Relaxed surfaces of CaNbO3 (Pnma)

Miller indices refer to the conventional cell with roughly a = 5.7 Å, b = 8.0 Å, c = 5.6 Å. A slab's termination, or an adsorbate's site, needn't be the most stable one. Unless it was free, the lattice is the bulk crystal's, which may come from another functional.

A (010) slab with O4 beyond the crystal's formula (Ca12Nb12O40), relaxed in r2SCAN+rVV10:
64
Lattice="7.8617 0 0 0.2203 7.8586 0 0 0 30.0237" pbc="T T F"
O 4.399 0.237 9.19
Ca 6.061 1.959 9.153
O 4.628 3.775 9.237
O 7.429 4.121 9.248
O 7.647 7.712 9.19
Ca 5.943 5.947 9.355
O 3.87 5.92 10.849
Nb 3.931 0.039 10.949
O 7.518 1.966 10.946
O 2.065 3.666 10.963
Nb 0.128 3.95 10.975
Nb 4.028 3.957 10.955
Nb 8.074 7.842 10.963
O 6.097 7.479 11.267
O 1.954 0.24 11.361
O 4.247 1.973 11.486
O 0.409 5.883 11.468
O 5.995 4.233 11.6
Ca 2.215 2.088 12.943
Ca 2.257 6.09 12.927
Ca 6.113 2.164 12.964
O 7.586 0.283 13.11
O 0.32 3.48 13.113
O 3.631 4.205 13.11
Ca 6.241 6.046 13.073
O 4.246 7.434 13.109
O 4.335 1.956 14.604
O 0.511 5.881 14.615
O 1.967 0.384 14.692
O 6.008 4.277 14.737
Nb 0.015 0.013 15.017
Nb 3.912 0.005 15.006
Nb 0.129 3.924 15.018
Nb 4.026 3.917 15.007
O 2.074 3.545 15.332
O 6.114 7.511 15.287
O 7.567 1.973 15.42
O 3.751 5.907 15.408
O 3.721 0.45 16.911
O 4.317 3.646 16.914
O 7.876 4.354 16.914
O 0.63 7.583 16.913
Ca 5.882 5.742 16.95
Ca 1.826 1.841 17.08
Ca 5.79 1.766 17.059
Ca 2.004 5.698 17.097
O 6.128 7.554 18.424
O 7.655 1.956 18.537
O 3.852 5.905 18.556
O 2.087 3.689 18.663
O 6.026 4.309 18.757
Nb 4.133 7.837 19.049
O 1.976 0.263 19.061
O 4.385 1.963 19.078
Nb 0.11 3.891 19.075
Nb 4.049 3.946 19.06
Nb 0.233 7.831 19.069
O 0.391 5.868 19.175
Ca 6.18 5.841 20.669
O 7.274 0.154 20.786
O 7.503 3.692 20.834
O 4.476 4.076 20.834
O 4.694 7.667 20.776
Ca 5.842 1.97 20.871
